Relaxed structures from a DFT study of these cases:
- an O vacancy with 2 N in place of 2 O beside it near the interface of amorphous SiO2 on amorphous InGaZnO4 (model 2)
- an O vacancy near the interface of amorphous SiO2 on amorphous InGaZnO4 (model 2)

They can include metastable forms and reference structures, such as a clean host or a free molecule. Learned potentials proposed many of the starting structures, and made any amorphous part.

A periodic cell (Ga20In20N2O147Si35Zn20, charge +1, net moment 1 μB), relaxed in r2SCAN:
244
Lattice="11 0 0 0 11 0 0 0 26.7144" pbc="T T T"
O 7.01 1.449 0.142
In 8.414 5.799 0.103
In 0.008 9.016 0.067
O 3.518 9.039 0.148
Zn 9.048 1.14 0.227
O 7.265 3.951 0.538
Zn 10.737 3.506 0.609
O 6.709 6.909 0.761
O 6.794 9.481 0.923
Zn 5.912 0.185 0.975
O 9.755 10.523 0.997
Ga 2.555 10.505 1.101
Zn 2.675 7.547 1.245
O 9.74 7.774 1.286
Zn 2.368 2.541 1.713
O 3.966 6.234 1.732
O 4.248 0.016 1.791
O 9.563 2.391 1.801
O 1.456 9.161 1.828
O 1.03 4.061 2.017
O 9.082 5.314 2.111
O 1.639 0.836 2.155
In 8.493 9.191 2.257
Zn 10.572 0.695 2.442
Zn 10.712 6.534 2.365
In 7.901 3.419 2.572
In 5.737 6.638 2.618
O 3.521 3.302 2.995
O 1.486 6.817 2.967
In 2.835 5.226 3.205
O 6.611 1.963 3.329
O 7.48 7.612 3.485
Ga 4.571 10.222 3.453
O 8.938 10.764 3.543
O 6.759 5.043 3.676
Ga 1.63 8.568 3.65
In 0.054 3.554 3.775
O 3.531 8.726 3.754
O 6.362 10.138 3.795
Ga 8.505 5.953 3.856
Zn 4.834 2.365 4
Zn 1.92 0.778 4.242
O 0.164 1.586 4.258
Ga 7.366 0.632 4.399
O 9.145 4.028 4.394
O 3.861 0.599 4.463
O 4.449 6.226 4.473
O 10.071 6.718 4.455
O 0.92 9.962 4.66
Zn 10.092 0.03 5.146
O 1.536 4.6 5.075
Zn 6.902 8.646 5.151
Ga 5.756 5.121 5.366
Ga 3.716 7.68 5.494
O 8.63 1.288 5.63
O 4.597 3.594 5.614
O 1.787 7.728 5.605
O 5.028 8.972 6.011
Ga 2.773 3.557 6.082
In 0.25 6.29 6.14
O 6.167 0.939 6.201
O 6.679 6.731 6.207
O 8.329 9.516 6.165
O 2.369 1.742 6.277
In 9.009 3.19 6.383
In 4.297 0.053 6.471
O 7.055 4.225 6.458
Ga 1.092 9.407 6.519
O 10.952 10.891 6.952
O 9.578 5.231 7.085
O 3.957 6.64 7.104
Zn 6.108 2.663 7.228
Zn 7.829 0.331 7.252
O 2.691 9.896 7.264
Ga 0.878 1.409 7.377
O 10.858 2.924 7.39
Ga 7.787 5.784 7.382
Zn 5.556 7.713 7.523
O 10.937 8.296 7.627
Ga 9.134 8.835 7.633
O 2.755 4.051 7.846
O 7.988 2.203 8.103
O 1.025 6.048 8.288
Ga 2.905 5.858 8.354
O 8.453 7.322 8.428
O 4.442 0.634 8.547
Zn 10.953 4.428 8.594
Zn 3.298 2.447 8.803
O 8.343 10.097 8.82
O 5.383 3.102 8.968
O 1.637 1.326 9.072
O 7.099 5.386 9.122
O 5.377 8.691 9.096
In 3.544 9.744 9.149
Ga 0.621 7.658 9.484
O 2.546 7.818 9.598
Ga 8.539 2.682 9.761
Ga 5.587 4.677 9.888
O 3.933 5.609 9.933
Ga 8.728 6.185 9.942
O 9.414 4.344 10.028
Zn 9.773 10.656 10.04
O 9.941 1.554 10.155
In 6.994 9.057 10.291
O 0.253 9.423 10.339
In 5.233 1.398 10.393
Ga 0.688 2.053 10.443
O 1.078 3.867 10.67
O 3.623 2.666 10.784
N 10.515 6.726 10.844
O 3.49 10.705 11.008
O 7.291 2.219 11.082
Ga 3.639 7.17 11.104
O 7.824 7.279 11.16
O 6.049 10.695 11.332
Ga 2.783 4.097 11.481
Zn 10.659 4.897 11.649
O 8.644 9.909 11.584
O 5.788 4.834 11.731
In 1.592 10.239 11.711
O 5.254 7.904 11.871
O 0.869 1.179 12.048
In 9.648 8.185 12.168
O 2.748 8.451 12.233
O 2.745 5.872 12.261
In 7.573 0.53 12.476
Zn 6.806 3.475 12.609
In 6.663 6.501 12.731
In 4.434 9.757 12.71
Zn 1.625 7.275 13.245
O 2.677 3.501 13.265
N 10.444 3.914 13.415
O 6.13 1.936 13.474
O 7.948 4.82 13.492
O 0.327 8.791 13.494
In 0.949 2.317 13.733
O 9.036 0.967 13.779
O 8.357 7.517 13.8
O 2.352 10.522 13.755
In 3.433 5.115 14.232
O 5.606 10.574 14.197
O 5.235 6.229 14.354
Si 9.106 4.311 14.523
Si 1.118 9.854 14.53
Si 5.585 1.096 14.76
O 0.106 0.044 14.937
Si 9.482 0.118 15.056
O 2.146 6.592 15.077
O 8.778 9.676 15.107
O 4.11 1.592 15.212
Si 8.207 8.19 15.272
O 8.396 3.142 15.373
O 1.607 2.602 15.602
O 6.626 8.113 15.63
O 4.051 8.263 15.61
O 9.766 5.277 15.661
Si 5.301 7.236 15.656
O 1.519 9.033 15.855
O 6.593 1.337 16.022
Si 3.106 2.48 16.095
O 3.841 4.041 16.142
Si 2.553 7.827 16.099
O 9.162 0.869 16.44
Si 8.013 1.998 16.453
O 8.938 7.497 16.528
O 5.115 6.244 16.918
Si 9.354 6.029 17.064
Si 4.636 4.783 17.417
O 3.063 1.983 17.609
O 2.595 7.511 17.659
O 5.905 3.922 17.841
O 8.138 5.255 17.806
O 8.055 2.601 17.944
O 10.522 6.217 18.157
O 0.699 0.799 18.404
Si 7.399 3.972 18.477
O 3.629 4.879 18.645
Si 1.967 1.789 18.773
Si 2.579 7.935 19.23
O 1.362 3.206 19.252
O 9.853 9.783 19.273
O 2.992 9.472 19.473
Si 10.832 0.066 19.579
Si 10.841 6.573 19.724
O 1.114 7.557 19.768
O 2.882 1.103 19.922
O 7.395 3.993 20.085
O 3.631 7.055 20.06
Si 3.784 5.461 20.165
O 9.902 1.148 20.369
O 0.112 5.166 20.495
O 9.674 7.438 20.452
Si 2.557 10.64 20.525
Si 9.278 9.003 20.625
O 0.96 10.539 20.631
Si 1.235 3.999 20.66
O 5.242 5.238 20.739
O 2.638 4.733 21.027
O 7.688 9.06 20.984
Si 6.507 4.478 21.366
Si 9.381 0.601 21.816
O 0.962 2.873 21.785
O 9.82 9.992 21.85
O 7.759 0.547 21.915
O 3.2 10.549 21.974
O 5.918 3.24 22.225
Si 7.23 10.021 22.243
O 7.337 5.498 22.267
O 5.639 9.875 22.328
O 10.031 1.525 22.964
Si 4.403 10.631 23.029
Si 0.457 2.271 23.192
O 4.908 1.115 23.4
O 9.617 4.996 23.413
O 8.815 7.417 23.381
Si 8.26 5.892 23.536
Si 5.348 2.647 23.603
O 7.837 9.743 23.73
O 1.39 1.222 24.025
O 3.991 3.385 24.17
O 0.477 3.488 24.238
O 0.941 6.013 24.29
Si 8.867 8.676 24.4
O 3.879 9.925 24.375
Si 10.778 4.902 24.509
O 6.499 2.843 24.741
O 3.217 7.355 24.8
O 7.559 5.648 24.942
O 10.308 9.179 24.852
Si 2.066 6.375 25.395
Si 3.998 8.666 25.371
O 5.581 8.333 25.46
Si 1.226 1.265 25.654
Si 3.49 3.527 25.702
O 8.158 8.191 25.809
O 2.775 4.961 25.91
O 10.238 4.912 26.061
O 10.808 1.828 26.203
O 2.407 2.362 26.243
O 1.549 10.805 26.262
Si 6.398 2.914 26.362
O 1.316 7.139 26.609
Si 6.731 8.253 26.561
O 4.788 3.177 26.658

A periodic cell (Ga20In20N2O147Si35Zn20, charge +1, net moment 1 μB), relaxed in r2SCAN:
244
Lattice="11 0 0 0 11 0 0 0 26.7144" pbc="T T T"
In 8.4 5.77 0.073
O 3.532 9.04 0.145
In 10.996 9.028 0.051
Zn 9.036 1.149 0.23
O 6.997 1.442 0.173
O 7.251 3.937 0.541
Zn 10.748 3.506 0.582
O 6.711 6.893 0.742
Zn 5.896 0.145 0.947
O 6.801 9.463 0.914
O 9.749 10.538 1.002
Ga 2.558 10.503 1.092
Zn 2.679 7.544 1.218
O 9.744 7.806 1.287
Zn 2.383 2.538 1.702
O 3.969 6.229 1.707
O 4.244 0.026 1.794
O 9.583 2.404 1.806
O 1.458 9.159 1.807
O 1.055 4.072 1.981
O 9.097 5.316 2.074
O 1.642 0.836 2.15
Zn 10.73 6.547 2.312
In 8.498 9.212 2.265
Zn 10.587 0.7 2.436
In 7.91 3.419 2.571
In 5.736 6.658 2.594
O 3.492 3.283 3.041
O 1.496 6.815 2.956
In 2.849 5.227 3.184
O 6.626 1.993 3.381
O 7.474 7.63 3.463
Ga 4.584 10.241 3.458
O 6.771 5.058 3.637
Ga 1.646 8.576 3.614
O 8.955 10.78 3.564
In 0.058 3.571 3.719
O 3.548 8.734 3.726
Ga 8.511 5.975 3.798
O 6.378 10.159 3.787
Zn 4.844 2.381 4.027
Zn 1.951 0.827 4.224
O 0.195 1.624 4.263
Ga 7.378 0.645 4.43
O 9.169 4.04 4.373
O 4.468 6.234 4.443
O 10.064 6.763 4.386
O 3.877 0.61 4.484
O 0.959 9.999 4.604
Zn 10.128 0.081 5.141
O 1.538 4.627 5.076
Zn 6.904 8.66 5.145
Ga 5.786 5.13 5.332
Ga 3.733 7.694 5.456
O 4.613 3.633 5.638
O 1.794 7.75 5.569
O 8.655 1.286 5.666
In 0.263 6.29 6.025
O 5.037 8.976 5.996
Ga 2.786 3.607 6.109
O 6.199 0.932 6.211
O 6.7 6.745 6.168
O 8.319 9.491 6.205
O 2.408 1.796 6.319
In 9.088 3.184 6.383
O 7.131 4.22 6.375
Ga 1.145 9.488 6.436
In 4.325 0.058 6.494
O 0.015 10.951 6.921
O 9.663 5.232 6.99
O 3.926 6.657 7.054
Zn 6.173 2.686 7.184
Zn 7.86 0.321 7.295
Ga 7.872 5.794 7.253
O 2.713 9.911 7.287
Ga 0.923 1.449 7.427
O 10.88 2.95 7.492
Zn 5.545 7.673 7.521
O 10.966 8.364 7.498
Ga 9.111 8.8 7.672
O 2.69 4.118 7.878
O 8.02 2.224 8.124
Ga 2.924 5.915 8.368
O 8.639 7.193 8.445
O 1.019 6.144 8.482
O 4.479 0.66 8.574
Zn 0.045 4.44 8.708
Zn 3.309 2.494 8.832
O 5.377 3.105 8.884
O 6.913 5.442 8.898
O 8.344 10.043 8.858
O 5.47 8.735 9.041
O 1.693 1.336 9.113
Ga 0.816 7.915 9.158
In 3.647 9.801 9.187
O 2.628 7.939 9.581
Ga 8.588 2.639 9.8
O 4.065 5.798 9.826
Ga 5.514 4.651 9.857
Ga 8.355 5.996 9.895
O 9.97 1.474 10.128
O 9.363 4.421 10.051
Zn 9.689 10.582 10.163
In 5.333 1.47 10.374
In 6.942 9.011 10.421
O 0.094 9.131 10.388
Ga 0.704 1.94 10.529
O 1.008 3.785 10.712
O 3.773 2.824 10.781
O 7.336 2.176 11.108
O 3.378 10.625 11.066
Ga 3.713 7.143 11.157
O 7.986 7.2 11.189
O 5.981 10.723 11.315
Ga 2.674 3.966 11.625
O 6.103 4.854 11.584
O 8.567 9.838 11.655
In 1.514 10.07 11.785
Zn 10.553 4.63 11.941
O 5.35 7.951 11.852
O 0.886 1.059 12.108
O 3.025 5.713 12.231
N 10.888 6.5 12.151
O 2.743 8.298 12.319
In 9.619 8.171 12.388
In 7.451 0.449 12.605
Zn 6.965 3.481 12.647
In 6.69 6.477 12.817
In 4.34 9.751 12.787
Zn 1.444 7.067 13.128
O 2.518 3.451 13.378
O 0.317 9.109 13.403
O 6.138 2.004 13.532
N 10.173 3.546 13.451
O 7.87 4.86 13.696
O 2.466 10.498 13.842
O 8.944 0.723 13.893
In 0.752 2.256 13.872
O 8.193 7.626 13.886
O 5.676 10.611 14.121
In 3.388 5.091 14.275
O 5.194 6.283 14.367
Si 9.086 4.171 14.586
Si 1.151 9.941 14.568
Si 5.592 1.109 14.784
O 0.153 0.142 15.037
O 2.089 6.583 15.023
Si 9.512 0.025 15.199
O 4.109 1.559 15.23
Si 8.132 8.161 15.425
O 8.976 9.522 15.395
O 8.286 3.084 15.502
O 3.975 8.273 15.62
O 1.599 2.53 15.691
O 9.781 5.134 15.737
Si 5.247 7.271 15.687
O 6.538 8.209 15.746
O 1.416 8.997 15.843
O 6.569 1.214 16.076
Si 3.106 2.444 16.124
O 3.845 4.016 16.144
Si 2.47 7.804 16.061
O 9.157 0.819 16.546
Si 7.966 1.904 16.54
O 8.752 7.289 16.609
O 5.077 6.242 16.925
Si 9.346 5.879 17.113
Si 4.634 4.768 17.419
O 2.517 7.477 17.626
O 3.124 1.97 17.652
O 5.903 3.915 17.848
O 8.223 5.077 17.949
O 7.941 2.432 18.061
O 10.535 6.203 18.16
O 0.72 0.792 18.405
Si 7.37 3.851 18.546
O 3.625 4.85 18.649
Si 1.99 1.78 18.782
Si 2.551 7.917 19.191
O 1.374 3.195 19.258
O 9.848 9.781 19.263
O 2.962 9.459 19.428
Si 10.835 0.06 19.567
Si 10.832 6.556 19.723
O 1.11 7.535 19.788
O 2.877 1.085 19.95
O 3.633 7.056 20.007
O 7.327 3.882 20.151
Si 3.774 5.464 20.153
O 9.909 1.142 20.364
O 9.667 7.431 20.45
O 0.094 5.149 20.505
Si 2.544 10.607 20.509
Si 9.274 8.996 20.611
O 0.947 10.517 20.627
Si 1.233 3.998 20.656
O 5.224 5.251 20.756
O 2.624 4.753 21.026
O 7.684 9.059 20.973
Si 6.462 4.46 21.391
Si 9.384 0.594 21.807
O 0.974 2.87 21.788
O 9.81 9.981 21.845
O 7.762 0.547 21.919
O 3.189 10.482 21.957
Si 7.231 10.018 22.233
O 5.852 3.248 22.265
O 7.323 5.482 22.264
O 5.641 9.878 22.325
O 10.039 1.513 22.96
Si 4.384 10.606 23.013
Si 0.462 2.262 23.184
O 4.851 1.1 23.401
O 9.613 4.979 23.402
O 8.819 7.398 23.376
Si 8.254 5.876 23.519
Si 5.297 2.624 23.624
O 7.829 9.726 23.723
O 1.393 1.216 24.028
O 3.95 3.37 24.199
O 0.475 3.475 24.241
O 0.94 6.004 24.282
Si 8.868 8.665 24.382
O 3.868 9.899 24.364
Si 10.776 4.891 24.492
O 6.452 2.804 24.764
O 3.223 7.331 24.817
O 10.304 9.181 24.838
O 7.546 5.625 24.923
Si 2.053 6.365 25.398
Si 4.003 8.651 25.365
O 5.588 8.326 25.451
Si 1.214 1.256 25.651
Si 3.465 3.522 25.727
O 8.169 8.171 25.797
O 2.745 4.952 25.937
O 10.236 4.909 26.046
O 10.794 1.817 26.198
O 2.388 2.35 26.265
O 1.538 10.796 26.263
Si 6.37 2.898 26.381
Si 6.743 8.239 26.546
O 1.301 7.14 26.604
O 4.762 3.174 26.69

A periodic cell (Ga20In20N2O147Si35Zn20, charge +1, net moment 1 μB), relaxed in r2SCAN:
244
Lattice="11 0 0 0 11 0 0 0 26.7144" pbc="T T T"
In 10.964 8.997 0.05
In 8.397 5.779 0.106
Zn 9.006 1.106 0.217
O 6.964 1.427 0.166
O 3.499 9.024 0.151
O 7.219 3.928 0.546
Zn 10.702 3.468 0.586
O 6.695 6.898 0.745
O 6.749 9.46 0.927
Zn 5.861 0.152 0.981
O 9.705 10.49 0.996
Ga 2.512 10.481 1.085
Zn 2.646 7.525 1.235
O 9.682 7.735 1.234
Zn 2.346 2.512 1.698
O 3.932 6.189 1.699
O 4.185 0.042 1.793
O 9.546 2.346 1.806
O 1.412 9.146 1.817
O 1.012 4.036 1.973
O 1.57 0.816 2.133
O 9.068 5.252 2.063
Zn 10.702 6.512 2.287
In 8.459 9.16 2.257
Zn 10.523 0.651 2.448
In 7.867 3.365 2.561
In 5.683 6.637 2.587
O 1.471 6.792 2.919
O 3.461 3.252 3.031
In 2.812 5.199 3.189
O 6.581 1.939 3.375
Ga 4.532 10.221 3.441
O 7.417 7.591 3.453
O 6.721 5.016 3.611
Ga 1.633 8.543 3.636
O 8.943 10.711 3.573
In 0.035 3.54 3.722
O 3.536 8.7 3.7
Ga 8.452 5.924 3.763
O 6.324 10.125 3.765
Zn 4.794 2.337 4.041
Zn 1.901 0.728 4.16
O 0.204 1.608 4.326
O 10.005 6.74 4.272
Ga 7.339 0.586 4.43
O 9.136 3.999 4.355
O 3.799 0.568 4.505
O 4.412 6.192 4.467
O 0.921 9.959 4.642
O 1.484 4.616 5.054
Zn 6.821 8.602 5.121
Zn 10.135 0.047 5.162
Ga 5.76 5.08 5.314
Ga 3.693 7.632 5.503
O 1.798 7.698 5.508
O 8.636 1.229 5.639
O 4.563 3.617 5.623
In 0.14 6.393 5.956
O 4.999 8.908 6.012
Ga 2.737 3.659 6.109
O 6.152 0.875 6.171
O 6.626 6.655 6.161
O 8.127 9.46 6.248
In 9.056 3.134 6.344
O 7.114 4.141 6.337
O 2.48 1.832 6.522
Ga 1.05 9.389 6.504
In 4.297 10.94 6.486
O 9.609 5.234 6.966
O 0.002 10.928 6.99
Zn 6.162 2.616 7.14
O 10.738 8.184 7.11
O 3.844 6.707 7.178
Zn 7.841 0.24 7.266
Ga 7.775 5.715 7.305
O 2.653 9.81 7.313
Ga 0.885 1.444 7.478
O 10.822 2.935 7.506
Zn 5.549 7.609 7.559
Ga 9.018 8.632 7.609
O 2.631 4.161 7.877
O 8.001 2.14 8.084
Zn 3.338 2.353 8.485
Zn 10.845 4.591 8.532
Ga 2.873 5.902 8.481
O 8.335 7.142 8.49
O 4.479 0.466 8.564
O 0.989 6.16 8.75
O 5.221 2.932 8.781
O 6.735 5.226 8.848
O 8.429 9.966 8.842
O 5.444 8.623 9.126
O 1.731 1.422 9.166
In 3.59 9.663 9.195
Ga 8.609 2.59 9.732
O 2.682 7.849 9.886
Ga 5.407 4.39 9.966
O 9.317 4.394 9.979
O 4.004 5.636 9.981
Ga 7.998 5.779 10.064
Ga 0.834 7.433 10.126
Zn 9.82 10.553 10.064
O 10.013 1.476 10.157
In 7.083 8.972 10.313
In 5.245 1.347 10.356
O 0.275 9.255 10.395
Ga 0.714 2.031 10.552
O 1.099 3.808 10.908
O 7.329 2.108 11.002
O 4.3 3.138 11.073
O 3.487 10.72 11.078
O 8.056 7.212 11.212
Ga 3.822 7.143 11.258
O 6.083 10.649 11.306
O 6.639 4.915 11.411
Ga 2.822 4.087 11.588
O 8.678 9.862 11.624
Zn 10.571 4.826 11.823
N 0.145 6.702 11.764
In 1.625 10.083 11.807
O 5.454 7.896 11.889
O 0.941 1.067 12.098
In 9.707 8.177 12.319
O 3.044 5.804 12.356
In 7.577 0.497 12.503
O 2.907 8.438 12.498
Zn 7.386 3.478 12.594
In 4.57 9.756 12.701
In 6.757 6.505 12.886
N 9.413 3.927 13.119
Zn 1.508 7.142 13.147
O 2.67 3.482 13.344
O 6.315 2.092 13.513
O 0.402 9.073 13.464
O 8.944 0.786 13.935
In 1.67 1.747 13.882
O 8.395 7.559 13.885
O 2.38 10.712 13.968
O 5.69 10.712 14.126
O 7.473 4.996 14.203
In 3.412 5.125 14.349
O 5.13 6.381 14.355
Si 5.688 1.226 14.735
Si 8.862 4.331 14.726
Si 1.117 9.939 14.654
O 0.139 0.143 15.123
O 2.111 6.624 15.081
Si 9.501 0.055 15.223
O 4.179 1.708 15.174
Si 8.21 8.154 15.39
O 9.027 9.524 15.357
O 8.467 3.064 15.623
O 6.596 8.248 15.59
O 1.748 2.644 15.686
O 9.815 5.215 15.73
Si 5.286 7.336 15.675
O 4.014 8.336 15.714
O 1.469 9.03 15.921
O 6.564 1.33 16.1
Si 2.518 7.829 16.127
Si 3.248 2.55 16.204
O 3.958 4.101 16.217
O 9.103 0.746 16.618
Si 7.989 1.903 16.622
O 8.724 7.315 16.654
O 5.213 6.327 16.944
Si 9.403 5.936 17.144
Si 4.748 4.879 17.478
O 3.213 1.99 17.692
O 2.562 7.48 17.687
O 5.991 4.006 17.926
O 8.358 5.058 18.001
O 7.956 2.429 18.14
O 10.614 6.292 18.149
O 0.78 0.825 18.402
Si 7.454 3.877 18.619
O 3.687 4.948 18.662
Si 2.048 1.804 18.806
Si 2.594 7.951 19.244
O 9.891 9.801 19.239
O 1.438 3.229 19.254
O 2.998 9.498 19.448
Si 10.868 0.087 19.55
Si 10.877 6.601 19.734
O 1.152 7.578 19.844
O 2.918 1.113 19.983
O 3.671 7.106 20.082
O 7.406 3.919 20.22
Si 3.811 5.51 20.189
O 9.926 1.17 20.326
O 9.69 7.46 20.439
O 0.127 5.175 20.482
Si 2.568 10.636 20.534
Si 9.294 9.027 20.588
O 0.97 10.555 20.625
Si 1.266 4.026 20.658
O 5.265 5.263 20.759
O 7.699 9.085 20.937
O 2.655 4.781 21.036
Si 6.484 4.475 21.432
Si 9.383 0.627 21.767
O 0.991 2.893 21.779
O 9.821 10.018 21.815
O 7.761 0.571 21.864
O 3.187 10.493 21.987
Si 7.235 10.043 22.196
O 5.849 3.254 22.272
O 7.296 5.516 22.318
O 5.645 9.889 22.299
O 10.027 1.55 22.919
Si 4.399 10.606 23.026
Si 0.458 2.276 23.169
O 4.874 1.097 23.409
O 9.593 4.992 23.415
O 8.81 7.425 23.385
Si 5.291 2.629 23.632
Si 8.25 5.907 23.555
O 7.838 9.766 23.684
O 1.368 1.212 24.012
O 3.93 3.355 24.193
O 0.465 3.479 24.231
O 0.916 6.005 24.281
Si 8.849 8.701 24.381
O 3.881 9.901 24.374
Si 10.758 4.888 24.504
O 6.443 2.825 24.768
O 3.19 7.337 24.805
O 10.29 9.205 24.835
O 7.549 5.664 24.96
Si 2.032 6.361 25.394
Si 3.978 8.643 25.371
O 5.555 8.298 25.455
Si 1.181 1.242 25.637
Si 3.436 3.509 25.722
O 8.128 8.24 25.787
O 2.728 4.946 25.923
O 10.223 4.888 26.055
O 10.754 1.793 26.175
O 1.514 10.784 26.246
O 2.35 2.342 26.253
Si 6.344 2.89 26.387
Si 6.711 8.243 26.549
O 1.278 7.132 26.601
O 4.731 3.153 26.683

A periodic cell (Ga20In20N2O147Si35Zn20, charge +1, net moment 1 μB), relaxed in r2SCAN:
244
Lattice="11 0 0 0 11 0 0 0 26.7144" pbc="T T T"
In 8.384 5.767 0.086
In 10.976 9.017 0.071
Zn 9.019 1.126 0.225
O 6.977 1.425 0.159
O 3.513 9.041 0.157
O 7.237 3.923 0.532
Zn 10.716 3.488 0.597
O 6.695 6.894 0.747
O 6.775 9.462 0.925
Zn 5.878 0.15 0.978
O 9.719 10.518 1.015
Ga 2.53 10.504 1.096
Zn 2.653 7.544 1.24
O 9.702 7.776 1.273
Zn 2.362 2.541 1.709
O 3.935 6.21 1.708
O 4.205 0.054 1.795
O 9.553 2.369 1.807
O 1.428 9.167 1.823
O 1.02 4.061 1.989
O 1.592 0.843 2.141
O 9.062 5.278 2.064
Zn 10.705 6.527 2.302
In 8.472 9.191 2.277
Zn 10.539 0.684 2.459
In 7.879 3.386 2.564
In 5.69 6.654 2.591
O 1.474 6.817 2.936
O 3.484 3.287 3.032
In 2.816 5.225 3.205
O 6.594 1.966 3.375
O 7.42 7.612 3.473
Ga 4.545 10.247 3.452
O 6.725 5.036 3.622
Ga 1.632 8.572 3.64
O 8.95 10.736 3.601
In 0.043 3.579 3.743
O 3.539 8.729 3.71
Ga 8.455 5.941 3.771
O 6.341 10.151 3.755
Zn 4.809 2.366 4.045
Zn 1.911 0.775 4.179
O 0.197 1.634 4.314
O 10.011 6.735 4.301
Ga 7.345 0.62 4.444
O 9.135 4.007 4.372
O 3.814 0.601 4.493
O 4.43 6.229 4.464
O 0.935 9.995 4.643
O 1.495 4.633 5.073
Zn 6.813 8.647 5.116
Zn 10.151 0.087 5.177
Ga 5.756 5.109 5.32
O 1.798 7.731 5.522
Ga 3.701 7.681 5.483
O 4.564 3.652 5.643
O 8.64 1.234 5.681
In 0.144 6.407 5.993
O 4.998 8.963 6.02
O 6.145 0.933 6.127
Ga 2.747 3.662 6.138
O 6.637 6.666 6.2
O 7.114 4.152 6.338
O 8.07 9.492 6.303
In 9.075 3.128 6.375
In 4.263 0.051 6.506
O 2.486 1.837 6.462
Ga 1.063 9.412 6.499
O 9.634 5.196 7.005
O 0.017 10.942 7
Zn 6.139 2.638 7.128
O 3.855 6.742 7.138
O 10.728 8.225 7.092
Zn 7.777 0.269 7.301
Ga 7.795 5.687 7.288
O 2.649 9.876 7.331
Ga 0.959 1.429 7.471
O 10.846 2.894 7.541
Zn 5.552 7.674 7.53
Ga 9.032 8.695 7.622
O 2.535 4.275 7.873
O 7.989 2.167 8.125
O 4.768 0.269 8.547
Zn 0.011 4.528 8.533
Ga 2.849 6.053 8.478
O 8.43 7.131 8.453
O 0.935 6.22 8.726
O 5.212 2.967 8.766
Zn 3.223 2.751 8.877
O 8.395 9.95 8.901
O 6.963 5.117 8.961
O 1.776 1.455 9.167
O 5.433 8.438 9.229
In 3.64 9.615 9.17
Ga 8.581 2.632 9.778
O 2.681 7.791 9.791
Ga 5.445 4.454 9.902
O 4.057 5.679 9.88
Ga 8.315 5.91 9.916
O 9.417 4.392 10.13
Ga 0.831 7.475 10.133
Zn 9.79 10.549 10.111
O 9.971 1.481 10.192
In 5.196 1.28 10.311
In 7.03 8.972 10.403
O 0.287 9.292 10.414
Ga 0.692 2.019 10.532
O 3.992 2.984 10.843
O 1.121 3.807 10.828
O 3.513 10.701 11.01
O 7.288 2.164 11.057
Ga 3.902 7.123 11.199
O 8.077 7.154 11.214
O 6.068 10.665 11.371
O 6.106 4.879 11.6
Ga 2.781 4.04 11.673
O 8.655 9.83 11.681
N 0.14 6.711 11.759
In 1.653 10.17 11.803
Zn 10.68 4.813 11.85
O 5.484 7.922 11.957
O 0.933 1.123 12.107
O 3.1 5.783 12.319
In 9.722 8.173 12.379
O 2.913 8.398 12.355
In 7.568 0.5 12.533
Zn 6.855 3.45 12.59
In 6.794 6.455 12.835
In 4.491 9.772 12.777
Zn 1.547 7.17 13.1
O 2.634 3.486 13.423
N 10.433 3.729 13.538
O 0.435 9.064 13.464
O 6.217 1.968 13.561
O 7.991 4.764 13.59
O 9.048 0.889 13.844
O 2.499 10.627 13.836
In 0.971 2.196 13.873
O 8.377 7.508 13.917
O 5.71 10.598 14.218
In 3.46 5.146 14.332
O 5.323 6.228 14.427
Si 9.129 4.226 14.624
Si 1.236 9.974 14.581
Si 5.652 1.106 14.823
O 0.204 0.167 15.015
O 2.135 6.643 15.033
Si 9.561 0.098 15.131
O 8.969 9.605 15.223
O 4.178 1.602 15.27
Si 8.25 8.182 15.394
O 8.397 3.098 15.502
O 4.088 8.254 15.636
O 1.663 2.574 15.725
O 9.807 5.225 15.722
Si 5.358 7.253 15.715
O 6.662 8.174 15.728
O 1.572 9.092 15.882
O 6.628 1.271 16.116
Si 2.567 7.844 16.078
Si 3.175 2.48 16.167
O 3.901 4.052 16.186
O 9.205 0.823 16.52
Si 8.039 1.932 16.558
O 8.934 7.426 16.632
O 5.175 6.259 16.982
Si 9.4 5.963 17.13
Si 4.695 4.793 17.464
O 2.59 7.494 17.639
O 3.167 1.996 17.689
O 5.95 3.912 17.883
O 8.217 5.17 17.892
O 8.06 2.515 18.056
O 10.586 6.181 18.194
O 0.75 0.819 18.415
Si 7.433 3.912 18.549
O 3.663 4.878 18.67
Si 2.02 1.802 18.81
Si 2.598 7.937 19.205
O 1.408 3.221 19.278
O 9.869 9.798 19.258
O 3.002 9.481 19.435
Si 10.859 0.074 19.568
Si 10.879 6.572 19.754
O 1.15 7.558 19.786
O 2.897 1.101 19.979
O 3.664 7.076 20.04
O 7.405 3.946 20.152
Si 3.809 5.484 20.179
O 9.93 1.158 20.359
O 0.141 5.174 20.544
O 9.703 7.451 20.453
Si 2.566 10.617 20.524
Si 9.297 9.015 20.611
O 0.969 10.517 20.621
Si 1.272 4.013 20.686
O 5.269 5.264 20.747
O 7.705 9.067 20.966
O 2.668 4.762 21.052
Si 6.504 4.48 21.396
Si 9.392 0.612 21.8
O 1 2.877 21.801
O 9.829 10.003 21.84
O 7.769 0.555 21.895
O 3.195 10.472 21.975
Si 7.24 10.028 22.224
O 5.885 3.261 22.253
O 7.338 5.514 22.274
O 5.651 9.88 22.318
O 10.035 1.539 22.95
Si 4.399 10.61 23.02
Si 0.465 2.271 23.193
O 4.867 1.112 23.368
O 9.61 4.984 23.415
O 8.832 7.415 23.388
Si 8.264 5.896 23.537
Si 5.308 2.636 23.61
O 7.841 9.746 23.712
O 1.382 1.213 24.03
O 3.953 3.37 24.183
O 0.479 3.483 24.246
O 0.927 6.012 24.288
Si 8.864 8.684 24.395
O 3.888 9.923 24.382
Si 10.771 4.894 24.509
O 6.457 2.808 24.753
O 3.199 7.356 24.81
O 7.543 5.645 24.931
O 10.297 9.201 24.854
Si 2.046 6.375 25.399
Si 3.989 8.662 25.377
O 5.569 8.317 25.46
Si 1.199 1.255 25.655
Si 3.457 3.521 25.713
O 8.145 8.197 25.797
O 2.75 4.959 25.916
O 10.226 4.902 26.058
O 10.773 1.811 26.191
O 2.371 2.358 26.256
O 1.526 10.796 26.262
Si 6.36 2.886 26.372
O 1.289 7.141 26.608
Si 6.725 8.242 26.554
O 4.752 3.163 26.671
